Relaxed structures from a DFT study of CNC(CH3)(O)NC adsorbed on Rh(111)

They can include metastable forms and reference structures, such as a clean host or a free molecule. Learned potentials proposed many of the starting structures, and made any amorphous part.

A slab (C4H3N2ORh64), relaxed in rev-vdW-DF2 with the first 32 atoms held:
74
Lattice="10.7803 0 0 -5.3901 9.336 0 0 0 25" pbc="T T F"
Rh 0 1.556 6
Rh 2.695 1.556 6
Rh 5.39 1.556 6
Rh 8.085 1.556 6
Rh -1.347 3.89 6
Rh 1.347 3.89 6
Rh 4.043 3.89 6
Rh 6.738 3.89 6
Rh -2.695 6.224 6
Rh 0 6.224 6
Rh 2.695 6.224 6
Rh 5.39 6.224 6
Rh -4.043 8.558 6
Rh -1.348 8.558 6
Rh 1.348 8.558 6
Rh 4.043 8.558 6
Rh 1.347 0.778 8.2
Rh 4.043 0.778 8.2
Rh 6.738 0.778 8.2
Rh 9.433 0.778 8.2
Rh 0 3.112 8.2
Rh 2.695 3.112 8.2
Rh 5.39 3.112 8.2
Rh 8.085 3.112 8.2
Rh -1.347 5.446 8.2
Rh 1.347 5.446 8.2
Rh 4.043 5.446 8.2
Rh 6.738 5.446 8.2
Rh -2.695 7.78 8.2
Rh 0 7.78 8.2
Rh 2.695 7.78 8.2
Rh 5.39 7.78 8.2
Rh -1.364 7.014 10.339
Rh 1.355 7.017 10.337
Rh 2.692 0.005 10.362
Rh 10.777 0.002 10.365
Rh 4.037 2.335 10.365
Rh 6.735 2.334 10.366
Rh 9.425 2.334 10.366
Rh 1.341 2.355 10.394
Rh -2.691 4.679 10.38
Rh 0.005 4.662 10.359
Rh 2.67 4.66 10.391
Rh 5.386 4.668 10.366
Rh -4.043 7 10.367
Rh 4.037 6.996 10.372
Rh 0 9.328 10.374
Rh 2.689 9.328 10.374
Rh -0.015 1.549 12.522
Rh 5.397 1.542 12.534
Rh 8.066 1.535 12.528
Rh 2.691 1.559 12.535
Rh 4.05 3.885 12.528
Rh 6.705 3.874 12.532
Rh -0.042 6.238 12.454
Rh 5.411 6.223 12.536
Rh -4.044 8.553 12.53
Rh -1.397 8.615 12.526
Rh 4.066 8.562 12.534
Rh -1.38 3.843 12.569
Rh 2.74 6.213 12.564
Rh 1.349 3.879 12.671
Rh -2.699 6.22 12.7
Rh 1.337 8.543 12.677
C 1.216 6.928 13.912
C -1.255 5.541 13.962
O 1.212 4.085 14.659
N -0.85 5.213 15.09
N 1.3 6.428 15.054
C 0.655 5.106 15.383
C 0.825 4.832 16.864
H 0.338 3.881 17.111
H 1.896 4.775 17.094
H 0.366 5.644 17.442

A slab (C4H3N2ORh64), relaxed in rev-vdW-DF2 with the first 32 atoms held:
74
Lattice="10.7803 0 0 -5.3901 9.336 0 0 0 25" pbc="T T F"
Rh 0 1.556 6
Rh 2.695 1.556 6
Rh 5.39 1.556 6
Rh 8.085 1.556 6
Rh -1.347 3.89 6
Rh 1.347 3.89 6
Rh 4.043 3.89 6
Rh 6.738 3.89 6
Rh -2.695 6.224 6
Rh 0 6.224 6
Rh 2.695 6.224 6
Rh 5.39 6.224 6
Rh -4.043 8.558 6
Rh -1.348 8.558 6
Rh 1.348 8.558 6
Rh 4.043 8.558 6
Rh 1.347 0.778 8.2
Rh 4.043 0.778 8.2
Rh 6.738 0.778 8.2
Rh 9.433 0.778 8.2
Rh 0 3.112 8.2
Rh 2.695 3.112 8.2
Rh 5.39 3.112 8.2
Rh 8.085 3.112 8.2
Rh -1.347 5.446 8.2
Rh 1.347 5.446 8.2
Rh 4.043 5.446 8.2
Rh 6.738 5.446 8.2
Rh -2.695 7.78 8.2
Rh 0 7.78 8.2
Rh 2.695 7.78 8.2
Rh 5.39 7.78 8.2
Rh -0.003 4.671 10.346
Rh 0.003 0.001 10.374
Rh 2.698 0.005 10.394
Rh 5.389 0.008 10.361
Rh 8.089 0.008 10.357
Rh 1.366 2.322 10.379
Rh 4.041 2.329 10.355
Rh 6.711 2.315 10.413
Rh 9.43 2.324 10.364
Rh 2.695 4.673 10.358
Rh 5.391 4.676 10.362
Rh 8.075 4.676 10.357
Rh -4.046 7.026 10.383
Rh -1.357 7.02 10.374
Rh 1.343 7.012 10.356
Rh 4.045 7.012 10.359
Rh -0.018 1.585 12.526
Rh 8.108 1.579 12.535
Rh -1.351 3.893 12.518
Rh 1.325 3.917 12.516
Rh 4.039 3.949 12.51
Rh 6.747 3.913 12.535
Rh -2.7 6.194 12.525
Rh 0.003 6.189 12.512
Rh 2.697 6.232 12.525
Rh 5.385 6.229 12.528
Rh 4.032 8.565 12.54
Rh 2.665 1.634 12.562
Rh -1.352 8.482 12.566
Rh 1.419 8.518 12.595
Rh 5.375 1.643 12.736
Rh -4.072 8.557 12.695
C 0.146 9.288 13.82
O 3.815 1.804 14.294
C -3.528 9.091 14.374
N -0.717 8.962 14.73
C 3.825 0.716 15.239
N 2.46 0.176 15.344
H 5.351 1.622 16.439
C 4.335 1.227 16.572
H 3.672 2.026 16.926
H 4.351 0.408 17.301

A slab (C4H3N2ORh64), relaxed in rev-vdW-DF2 with the first 32 atoms held:
74
Lattice="10.7803 0 0 -5.3901 9.336 0 0 0 25" pbc="T T F"
Rh 0 1.556 6
Rh 2.695 1.556 6
Rh 5.39 1.556 6
Rh 8.085 1.556 6
Rh -1.347 3.89 6
Rh 1.347 3.89 6
Rh 4.043 3.89 6
Rh 6.738 3.89 6
Rh -2.695 6.224 6
Rh 0 6.224 6
Rh 2.695 6.224 6
Rh 5.39 6.224 6
Rh -4.043 8.558 6
Rh -1.348 8.558 6
Rh 1.348 8.558 6
Rh 4.043 8.558 6
Rh 1.347 0.778 8.2
Rh 4.043 0.778 8.2
Rh 6.738 0.778 8.2
Rh 9.433 0.778 8.2
Rh 0 3.112 8.2
Rh 2.695 3.112 8.2
Rh 5.39 3.112 8.2
Rh 8.085 3.112 8.2
Rh -1.347 5.446 8.2
Rh 1.347 5.446 8.2
Rh 4.043 5.446 8.2
Rh 6.738 5.446 8.2
Rh -2.695 7.78 8.2
Rh 0 7.78 8.2
Rh 2.695 7.78 8.2
Rh 5.39 7.78 8.2
Rh 8.088 0.011 10.358
Rh -1.343 2.342 10.352
Rh 1.34 2.331 10.351
Rh 4.032 2.325 10.357
Rh 6.734 2.333 10.365
Rh -2.691 4.666 10.381
Rh -0.009 4.666 10.368
Rh 2.678 4.672 10.355
Rh 5.389 4.673 10.354
Rh -1.354 7.002 10.367
Rh 1.338 7.013 10.377
Rh 4.046 7.009 10.363
Rh 6.732 7.009 10.376
Rh -2.706 9.333 10.369
Rh 0.005 9.324 10.397
Rh 5.379 9.334 10.386
Rh 2.7 1.57 12.529
Rh 5.33 1.571 12.53
Rh 7.961 1.593 12.526
Rh 1.36 3.902 12.518
Rh 4.021 3.89 12.516
Rh 6.682 3.918 12.522
Rh -2.7 6.225 12.544
Rh -0.025 6.214 12.534
Rh 2.682 6.184 12.511
Rh 5.383 6.193 12.524
Rh -1.361 8.551 12.543
Rh 0.04 1.563 12.611
Rh 3.972 8.505 12.584
Rh 1.338 8.581 12.605
Rh -1.362 3.903 12.666
Rh -4.031 8.539 12.667
C 9.409 2.27 13.851
C 5.447 9.224 13.976
O 2.917 8.633 14.357
N 8.633 1.653 14.672
N 4.987 9.328 15.14
C 8.934 0.252 15.205
C 8.38 0.142 16.606
H 7.298 0.323 16.579
H 3.191 8.472 16.995
H 8.857 0.888 17.253

A slab (C4H3N2ORh64), relaxed in rev-vdW-DF2 with the first 32 atoms held:
74
Lattice="10.7803 0 0 -5.3901 9.336 0 0 0 25" pbc="T T F"
Rh 0 1.556 6
Rh 2.695 1.556 6
Rh 5.39 1.556 6
Rh 8.085 1.556 6
Rh -1.347 3.89 6
Rh 1.347 3.89 6
Rh 4.043 3.89 6
Rh 6.738 3.89 6
Rh -2.695 6.224 6
Rh 0 6.224 6
Rh 2.695 6.224 6
Rh 5.39 6.224 6
Rh -4.043 8.558 6
Rh -1.348 8.558 6
Rh 1.348 8.558 6
Rh 4.043 8.558 6
Rh 1.347 0.778 8.2
Rh 4.043 0.778 8.2
Rh 6.738 0.778 8.2
Rh 9.433 0.778 8.2
Rh 0 3.112 8.2
Rh 2.695 3.112 8.2
Rh 5.39 3.112 8.2
Rh 8.085 3.112 8.2
Rh -1.347 5.446 8.2
Rh 1.347 5.446 8.2
Rh 4.043 5.446 8.2
Rh 6.738 5.446 8.2
Rh -2.695 7.78 8.2
Rh 0 7.78 8.2
Rh 2.695 7.78 8.2
Rh 5.39 7.78 8.2
Rh -0.006 4.672 10.349
Rh 1.341 7.005 10.349
Rh 2.684 0.006 10.366
Rh 5.378 0.003 10.359
Rh 10.776 0.003 10.365
Rh -1.349 2.34 10.36
Rh 4.03 2.337 10.361
Rh 6.726 2.341 10.363
Rh 1.344 2.363 10.411
Rh 2.69 4.671 10.365
Rh 5.382 4.678 10.361
Rh 8.077 4.677 10.359
Rh -1.343 7 10.381
Rh 4.015 6.991 10.411
Rh 6.727 7.009 10.366
Rh 2.689 9.335 10.36
Rh 5.408 1.544 12.529
Rh -0.044 1.554 12.533
Rh 8.08 1.559 12.523
Rh -1.379 3.89 12.521
Rh 4.111 3.85 12.541
Rh 6.757 3.881 12.529
Rh -2.712 6.231 12.529
Rh -0.045 6.25 12.524
Rh -4.055 8.565 12.526
Rh -1.361 8.569 12.529
Rh 1.332 8.586 12.521
Rh 4.022 8.597 12.533
Rh 2.698 1.527 12.651
Rh 1.319 3.895 12.653
Rh 2.677 6.247 12.653
Rh 5.417 6.236 12.651
C 2.514 2.868 14.031
C 4.164 5.728 14.032
O 1.607 5.297 14.213
N 2.627 3.349 15.177
N 3.803 5.389 15.178
C 2.485 4.79 15.336
C 1.821 5.172 16.636
H 0.827 4.71 16.687
H 1.724 6.264 16.688
H 2.435 4.818 17.473

A slab (C4H3N2ORh64), relaxed in rev-vdW-DF2 with the first 32 atoms held:
74
Lattice="10.7803 0 0 -5.3901 9.336 0 0 0 25" pbc="T T F"
Rh 0 1.556 6
Rh 2.695 1.556 6
Rh 5.39 1.556 6
Rh 8.085 1.556 6
Rh -1.347 3.89 6
Rh 1.347 3.89 6
Rh 4.043 3.89 6
Rh 6.738 3.89 6
Rh -2.695 6.224 6
Rh 0 6.224 6
Rh 2.695 6.224 6
Rh 5.39 6.224 6
Rh -4.043 8.558 6
Rh -1.348 8.558 6
Rh 1.348 8.558 6
Rh 4.043 8.558 6
Rh 1.347 0.778 8.2
Rh 4.043 0.778 8.2
Rh 6.738 0.778 8.2
Rh 9.433 0.778 8.2
Rh 0 3.112 8.2
Rh 2.695 3.112 8.2
Rh 5.39 3.112 8.2
Rh 8.085 3.112 8.2
Rh -1.347 5.446 8.2
Rh 1.347 5.446 8.2
Rh 4.043 5.446 8.2
Rh 6.738 5.446 8.2
Rh -2.695 7.78 8.2
Rh 0 7.78 8.2
Rh 2.695 7.78 8.2
Rh 5.39 7.78 8.2
Rh -0.009 4.667 10.348
Rh 5.383 0.003 10.364
Rh 8.088 0.027 10.4
Rh 10.773 0.003 10.367
Rh 1.332 2.33 10.366
Rh 4.036 2.33 10.365
Rh 6.739 2.341 10.351
Rh 9.422 2.336 10.369
Rh 2.695 4.665 10.352
Rh 5.412 4.657 10.398
Rh 8.08 4.67 10.369
Rh -1.358 6.999 10.362
Rh 1.342 7.007 10.351
Rh 4.047 7.009 10.367
Rh 6.73 7 10.367
Rh -2.707 9.334 10.362
Rh 5.337 1.53 12.514
Rh 2.668 1.552 12.528
Rh -1.3 3.922 12.545
Rh 1.348 3.901 12.516
Rh 4 3.896 12.528
Rh 0.015 6.236 12.513
Rh 2.682 6.218 12.521
Rh 5.348 6.236 12.531
Rh 1.324 8.525 12.521
Rh 4.029 8.528 12.534
Rh -4.049 8.554 12.543
Rh -1.368 8.554 12.526
Rh 0.018 1.537 12.641
Rh -2.707 6.27 12.628
Rh 8.023 1.511 12.686
Rh 6.662 3.864 12.672
C -2.739 4.842 13.941
C 9.556 1.904 14.06
O 7.049 2.492 14.254
N 8.167 4.42 15.118
N 9.244 2.32 15.191
C 7.96 2.995 15.338
C 7.289 2.703 16.659
H 6.32 3.216 16.694
H 7.139 1.621 16.758
H 7.925 3.063 17.477
